Relaxed structures: W(110) on BaO(110) (rock salt structure)

The metal film is strained to fit the substrate, and the learned potential PET-MAD placed it. DFT then relaxed the substrate's upper half and the film's two nearest planes, with the rest of the film rigid.

The interface (10 Ba, 10 O and 24 W atoms), relaxed in r2SCAN+rVV10:
44
Lattice="0 5.5177 0 -7.8033 0 0 0 0 27.9155" pbc="T T F"
Ba -5.854 2.82 5.5
Ba -1.952 2.82 5.5
O -5.854 5.201 5.7
O -1.952 5.201 5.7
O -3.903 2.745 7.235
O -0.002 2.745 7.235
Ba -3.903 0.008 7.325
Ba -0.001 0.008 7.325
O -5.852 0 9.32
O -1.951 0 9.32
Ba -5.852 2.759 9.32
Ba -1.951 2.759 9.32
O -3.904 2.761 11.061
O 0 2.756 11.219
Ba -3.905 5.516 11.172
Ba 0 5.516 11.264
Ba -5.794 2.5 12.996
Ba -2.012 3.014 12.997
O -2.476 0.448 13.411
O -5.377 5.075 13.405
W -2.58 0.422 15.302
W -5.285 5.098 15.299
W -0.024 1.372 15.827
W -0.037 4.145 15.829
W -5.206 2.277 15.875
W -2.664 3.242 15.875
W -6.538 0.458 17.945
W -3.944 1.335 17.912
W -1.35 2.264 17.93
W -6.518 3.253 17.931
W -3.924 4.184 17.912
W -1.33 5.06 17.945
W -2.634 0.46 20.16
W -0.033 1.38 20.16
W -5.235 2.299 20.16
W -2.634 3.219 20.16
W -0.033 4.139 20.16
W -5.235 5.058 20.16
W -6.536 0.46 22.396
W -3.935 1.38 22.396
W -1.334 2.299 22.396
W -6.536 3.219 22.396
W -3.935 4.139 22.396
W -1.334 5.058 22.396

The substrate's slab alone (10 Ba and 10 O atoms), relaxed in r2SCAN+rVV10:
20
Lattice="0 5.5177 0 -7.8033 0 0 0 0 27.9155" pbc="T T F"
Ba -5.854 2.82 5.5
Ba -1.952 2.82 5.5
O -5.854 5.201 5.7
O -1.952 5.201 5.7
O -3.903 2.745 7.235
O -0.002 2.745 7.235
Ba -3.903 0.008 7.325
Ba -0.001 0.008 7.325
O -5.852 0 9.32
O -1.951 0 9.32
Ba -5.852 2.759 9.32
Ba -1.951 2.759 9.32
Ba -3.9 0 11.305
Ba 0.001 5.517 11.321
O -3.903 2.757 11.378
O -0.001 2.758 11.386
O -1.957 0.387 12.935
O -5.855 5.132 12.943
Ba -5.852 2.741 13.128
Ba -1.956 2.769 13.122

The substrate's slab alone (10 Ba and 10 O atoms), relaxed in r2SCAN+rVV10:
20
Lattice="0 5.5177 0 -7.8033 0 0 0 0 27.9155" pbc="T T F"
Ba -5.854 2.82 5.5
Ba -1.952 2.82 5.5
O -5.854 5.201 5.7
O -1.952 5.201 5.7
O -3.903 2.745 7.235
O -0.002 2.745 7.235
Ba -3.903 0.008 7.325
Ba -0.001 0.008 7.325
O -5.852 0 9.32
O -1.951 0 9.32
Ba -5.852 2.759 9.32
Ba -1.951 2.759 9.32
Ba -3.903 0.009 11.316
Ba -0.001 0.009 11.316
O -3.903 2.746 11.406
O -0.002 2.746 11.406
O -5.854 5.2 12.94
O -1.952 5.2 12.94
Ba -5.854 2.821 13.139
Ba -1.953 2.821 13.139

The strained film alone (24 W atoms), relaxed in r2SCAN+rVV10:
24
Lattice="0 5.5177 0 -7.8033 0 0 0 0 27.9155" pbc="T T F"
W -1.153 0.906 15.241
W -6.355 1.825 15.241
W -3.754 2.745 15.241
W -1.153 3.664 15.241
W -6.355 4.584 15.241
W -3.754 5.504 15.241
W -5.053 0.904 17.383
W -2.452 1.824 17.383
W -7.654 2.744 17.383
W -5.053 3.663 17.383
W -2.452 4.583 17.383
W -7.654 5.503 17.383
W -1.151 0.904 19.621
W -6.353 1.824 19.621
W -3.752 2.744 19.621
W -1.151 3.663 19.621
W -6.353 4.583 19.621
W -3.752 5.502 19.621
W -5.053 0.904 21.857
W -2.452 1.824 21.857
W -7.654 2.743 21.857
W -5.053 3.663 21.857
W -2.452 4.583 21.857
W -7.654 5.502 21.857
